Relaxed point defects in BeCdTe2 (P41212)

Each is one defect in a periodic cell, named by the atoms that it adds and removes. Nearby atoms may have rearranged, and its site needn't be the most stable one. Unless it was free, the lattice is the bulk crystal's, which may come from another functional.

Sb in place of one Te atom (Be12Cd12SbTe23, charge +1), loosely relaxed in r2SCAN+rVV10:
48
Lattice="-7.2973 7.2973 0 -7.2973 0 -8.7171 -7.2973 -7.2973 8.7171" pbc="T T T"
Te -12.608 2.441 -6.635
Cd -9.768 2.404 -6.459
Be -12.306 4.889 -6.519
Te -13.445 5.606 -4.521
Be -8.58 -1.184 -4.389
Cd -5.597 1.043 -4.222
Cd -13.274 1.23 -4.226
Te -8.577 1.29 -4.2
Te -9.474 -2.379 -2.463
Te -9.46 4.851 -2.471
Be -16.929 2.449 -2.257
Be -9.571 2.381 -2.258
Cd -12.295 -2.318 -2.111
Cd -12.29 4.841 -2.084
Te -12.104 -5.203 -1.948
Te -12.018 2.006 -1.892
Sb -4.75 1.984 -1.708
Te -2.118 1.518 -0.474
Te -15.737 1.621 -0.305
Te -8.441 1.609 -0.257
Cd -8.666 -1.233 -0.072
Cd -8.7 6.045 -0.1
Cd -15.934 -1.213 -0.031
Be -12.614 -6.203 0.111
Be -13.263 1.26 0.056
Te -20.461 -1.201 0.237
Be -6.049 1.178 0.163
Te -5.831 -1.268 0.298
Te -13.121 -1.208 0.304
Te -12.585 -4.868 2.037
Cd -9.64 -4.815 2.042
Te -12.451 2.428 2.016
Cd -9.598 2.481 2.111
Be -12.234 -2.377 2.223
Be -4.938 -2.405 2.224
Te -17.12 -2.05 2.327
Te -9.789 -2.008 2.347
Te -2.473 -1.975 2.36
Te -13.441 -1.699 4.227
Te -6.139 -1.6 4.166
Be -15.912 -1.275 4.305
Be -8.581 -1.15 4.268
Te -8.782 -6.064 4.389
Cd -13.192 1.13 4.366
Te -8.819 1.289 4.496
Be -9.427 -4.645 6.164
Te -9.412 -2.271 6.231
Cd -12.219 -2.527 6.637

Sb in place of one Te atom (Be24Cd24SbTe47, charge -1), relaxed in r2SCAN+rVV10:
96
Lattice="7.2973 -7.2973 8.7171 7.2973 -7.2973 -8.7171 7.2973 14.5945 0" pbc="T T T"
Te 9.355 -4.842 -6.729
Be 9.644 -2.381 -6.526
Cd 12.239 2.363 -6.532
Te 12.119 -2.104 -6.312
Te 12.122 5.209 -6.323
Te 8.48 -1.55 -4.562
Te 15.758 5.72 -4.579
Be 6.02 -1.294 -4.369
Cd 8.584 1.275 -4.359
Be 13.315 6.01 -4.362
Be 13.306 -1.294 -4.344
Cd 15.886 1.29 -4.348
Cd 8.648 -5.981 -4.24
Te 13.065 -6.114 -4.144
Te 13.042 1.176 -4.14
Te 13.042 8.462 -4.145
Te 12.502 -9.761 -2.388
Te 5.215 -2.478 -2.392
Te 12.463 -2.459 -2.415
Te 12.502 4.822 -2.398
Be 12.233 -12.228 -2.174
Cd 9.653 -9.624 -2.178
Be 12.209 -4.941 -2.17
Cd 2.37 -2.363 -2.165
Cd 16.945 -2.374 -2.175
Be 4.937 2.352 -2.178
Be 12.232 2.358 -2.177
Cd 9.66 4.921 -2.176
Be 12.237 9.643 -2.183
Cd 9.528 -2.606 -2.147
Te 9.765 2.085 -1.958
Te 17.065 2.103 -1.955
Te 9.763 9.383 -1.956
Sb 9.826 -5.312 -1.907
Te 13.419 -13.035 -0.216
Te 6.111 -5.754 -0.213
Te 13.46 -5.721 -0.218
Te 6.111 1.555 -0.21
Te 13.421 1.552 -0.217
Te 6.12 8.843 -0.214
Cd 13.301 -8.555 0.001
Be 8.592 -6.031 -0.008
Be 15.9 -6.017 0.013
Cd 6.044 -1.304 0.008
Cd 13.291 -1.309 -0.039
Cd 20.61 -1.286 0.003
Be 1.293 1.292 0.016
Be 8.578 1.279 0.008
Be 15.883 1.278 0.001
Cd 6.003 5.992 0.011
Cd 13.307 5.999 -0.001
Be 8.583 8.574 0.002
Te 8.838 -8.515 0.246
Te 16.157 -8.484 0.222
Te 1.563 -1.18 0.226
Te 8.872 -1.164 0.208
Te 16.146 -1.186 0.217
Te 8.855 6.11 0.216
Te 9.371 -4.828 1.972
Te 16.699 -4.824 1.972
Te 16.683 2.448 1.973
Te 9.394 2.479 1.959
Te 9.38 9.758 1.963
Cd 12.212 -4.954 2.156
Be 9.648 -2.36 2.174
Be 16.957 -2.361 2.18
Cd 4.894 2.336 2.191
Cd 12.231 2.35 2.174
Cd 19.536 2.351 2.193
Be 9.664 4.938 2.186
Be 16.944 4.911 2.195
Cd 12.225 9.646 2.172
Be 9.651 12.224 2.195
Te 12.114 -9.395 2.391
Te 4.823 -2.097 2.399
Te 12.123 -2.095 2.383
Te 12.127 5.198 2.403
Te 15.767 -1.57 4.146
Te 8.479 5.739 4.146
Te 8.482 -1.564 4.154
Te 15.769 5.732 4.159
Be 13.3 -1.297 4.349
Cd 8.581 -6.003 4.366
Be 6.013 -1.277 4.36
Cd 8.589 1.288 4.352
Cd 15.884 1.272 4.368
Be 13.307 6.008 4.365
Te 13.028 -6.122 4.566
Te 13.034 1.171 4.572
Te 13.025 8.469 4.579
Te 12.51 -2.478 6.322
Te 12.502 4.824 6.33
Cd 9.658 -2.373 6.55
Be 12.239 2.357 6.541
Te 9.772 -5.22 6.763
Te 9.783 2.08 6.756

Sb in place of one Te atom (Be24Cd24SbTe47, atomic moments summing to 0.5 μB), relaxed in r2SCAN+rVV10:
96
Lattice="7.2973 -7.2973 8.7171 7.2973 -7.2973 -8.7171 7.2973 14.5945 0" pbc="T T T"
Te 9.36 -4.824 -6.739
Be 9.658 -2.371 -6.541
Cd 12.239 2.369 -6.522
Te 12.121 -2.103 -6.321
Te 12.13 5.213 -6.312
Te 8.462 -1.551 -4.58
Te 15.78 5.82 -4.564
Be 5.994 -1.276 -4.354
Be 13.297 -1.297 -4.364
Be 13.316 6.034 -4.354
Cd 8.582 -5.879 -4.262
Cd 8.569 1.311 -4.347
Cd 15.865 1.291 -4.346
Te 13.047 -6.122 -4.137
Te 13.022 1.167 -4.133
Te 13.016 8.487 -4.14
Te 12.509 -9.765 -2.386
Te 5.201 -2.457 -2.386
Te 12.497 -2.497 -2.39
Te 12.516 4.835 -2.392
Cd 9.658 -9.64 -2.191
Cd 16.968 -2.355 -2.17
Cd 2.355 -2.344 -2.176
Cd 9.681 -2.317 -2.212
Be 4.941 2.364 -2.169
Be 12.229 2.369 -2.177
Be 19.52 2.366 -2.168
Cd 9.673 4.964 -2.17
Be 12.212 9.669 -2.176
Be 12.25 -4.983 -2.147
Te 9.762 2.11 -1.957
Te 17.052 2.108 -1.958
Te 9.748 9.406 -1.958
Sb 9.841 -5.281 -1.905
Te 13.404 -13.03 -0.207
Te 6.082 -5.714 -0.195
Te 13.459 -5.736 -0.19
Te 6.12 1.564 -0.203
Te 13.404 1.554 -0.219
Te 6.107 8.858 -0.207
Cd 13.324 -8.582 0.002
Be 15.906 -6.009 0.022
Be 8.54 -5.915 0.025
Cd 5.998 -1.279 0.007
Cd 13.302 -1.289 0.002
Cd 20.605 -1.281 0.009
Be 1.276 1.302 0.014
Be 8.581 1.286 -0.003
Be 15.868 1.301 0.001
Cd 6.013 6.014 0.005
Cd 13.32 6.038 -0.003
Be 8.57 8.605 0.009
Te 16.169 -8.472 0.219
Te 8.873 -8.419 0.198
Te 1.557 -1.161 0.223
Te 8.848 -1.201 0.209
Te 16.151 -1.167 0.22
Te 8.856 6.137 0.223
Te 9.359 -4.804 2.011
Te 16.698 -4.818 1.982
Te 9.386 2.473 1.961
Te 16.66 2.507 1.954
Te 9.344 9.802 1.981
Be 9.659 -9.617 2.171
Cd 12.202 -4.94 2.171
Be 2.352 -2.325 2.201
Be 9.66 -2.35 2.196
Be 16.962 -2.347 2.188
Cd 4.897 2.34 2.194
Cd 12.226 2.362 2.18
Cd 19.506 2.371 2.188
Be 9.658 4.944 2.181
Cd 12.184 9.664 2.198
Te 12.122 -9.375 2.396
Te 4.824 -2.082 2.406
Te 12.123 -2.086 2.401
Te 12.125 5.207 2.389
Te 15.782 -1.537 4.15
Te 15.766 5.755 4.142
Te 8.483 -1.542 4.154
Te 8.469 5.738 4.154
Cd 15.874 1.314 4.35
Cd 8.555 -5.995 4.396
Be 6.016 -1.284 4.365
Be 13.314 -1.28 4.359
Cd 8.587 1.303 4.365
Be 13.301 6.011 4.357
Te 13.029 -6.111 4.576
Te 13.029 1.182 4.577
Te 13.007 8.471 4.583
Te 12.52 -2.468 6.325
Te 12.512 4.829 6.328
Cd 9.674 -2.362 6.543
Be 12.233 2.367 6.544
Te 9.774 -5.205 6.774
Te 9.772 2.098 6.765
